Relaxed surfaces of Ni2SnSb (P-6m2)

Miller indices refer to the conventional cell with roughly a = 3.9 Å, c = 5.0 Å. A slab's termination, or an adsorbate's site, needn't be the most stable one. Unless it was free, the lattice is the bulk crystal's, which may come from another functional.

A (11-22) slab (10 Ni, 5 Sb and 5 Sn atoms), relaxed in RPBE:
20
Lattice="6.5331 0 0 0 6.9532 0 0 0 22.1801" pbc="T T F"
Sb 2.056 2.373 7.629
Sn 4.989 1.211 7.943
Ni 6.292 3.31 8.757
Ni 2.945 6.883 8.762
Ni 0.706 1.001 9.214
Sn 4.051 4.483 9.439
Sb 0.778 5.51 9.481
Ni 1.879 3.279 10.181
Ni 5.083 6.789 10.358
Sn 2.833 1.019 11.09
Sb 6.1 2.291 11.09
Ni 0.583 6.789 11.822
Ni 3.787 3.279 11.999
Sn 1.615 4.483 12.741
Sb 4.888 5.51 12.699
Ni 4.96 1.001 12.966
Ni 5.907 3.31 13.423
Ni 2.721 6.883 13.418
Sn 0.677 1.211 14.237
Sb 3.61 2.373 14.551

A (11-22) slab with H added as an adsorbate (1 H, 10 Ni, 5 Sb and 5 Sn atoms), relaxed in RPBE with the first 11 atoms held:
21
Lattice="6.5331 0 0 0 6.9532 0 0 0 22.1801" pbc="T T F"
Sb 2.056 2.373 6.379
Sn 4.989 1.211 6.693
Ni 6.292 3.31 7.507
Ni 2.945 6.883 7.512
Ni 0.706 1.001 7.964
Sn 4.051 4.483 8.189
Sb 0.778 5.51 8.231
Ni 1.879 3.279 8.931
Ni 5.083 6.789 9.108
Sn 2.833 1.019 9.84
Sb 6.1 2.291 9.84
Ni 0.568 6.782 10.566
Ni 3.828 3.274 10.788
Sn 1.645 4.524 11.409
Sb 4.911 5.505 11.438
Ni 4.941 0.99 11.691
Ni 2.688 6.907 12.168
Ni 5.949 3.281 12.251
Sn 0.552 1.006 13.124
Sb 3.565 2.339 13.274
H 0.493 3.659 13.252

A (11-22) slab with H added as an adsorbate (1 H, 10 Ni, 5 Sb and 5 Sn atoms), relaxed in RPBE with the first 11 atoms held:
21
Lattice="6.5331 0 0 0 6.9532 0 0 0 22.1801" pbc="T T F"
Sb 2.056 2.373 6.379
Sn 4.989 1.211 6.693
Ni 6.292 3.31 7.507
Ni 2.945 6.883 7.512
Ni 0.706 1.001 7.964
Sn 4.051 4.483 8.189
Sb 0.778 5.51 8.231
Ni 1.879 3.279 8.931
Ni 5.083 6.789 9.108
Sn 2.833 1.019 9.84
Sb 6.1 2.291 9.84
Ni 0.575 6.866 10.629
Ni 3.833 3.293 10.687
Sn 1.641 4.476 11.405
Sb 4.977 5.535 11.376
Ni 4.907 1.048 12.042
Ni 5.974 3.335 12.14
Ni 2.759 6.745 12.118
Sn 0.856 1.324 12.968
H 3.92 0.396 13.131
Sb 3.747 2.911 13.342
